Relaxed surfaces of NaMn3S6 (P-3m1)

Miller indices refer to the conventional cell with roughly a = 3.5 Å, c = 18.4 Å. A slab's termination, or an adsorbate's site, needn't be the most stable one. Unless it was free, the lattice is the bulk crystal's, which may come from another functional.

A (0001) slab (3 Mn, 1 Na and 6 S atoms, net moment 10 μB), relaxed in r2SCAN with the first 4 atoms held:
10
Lattice="3.4493 0 0 -1.7247 2.9872 0 0 0 29.8082" pbc="T T F"
S 0 1.991 13.086
Mn 0 0 14.365
S 1.725 0.996 15.757
Na 0 0 17.742
S 0 1.991 7.41
Mn 0 0 8.684
S 1.725 0.996 9.958
S 0 1.991 19.728
Mn 0 0 21.119
S 1.725 0.996 22.4
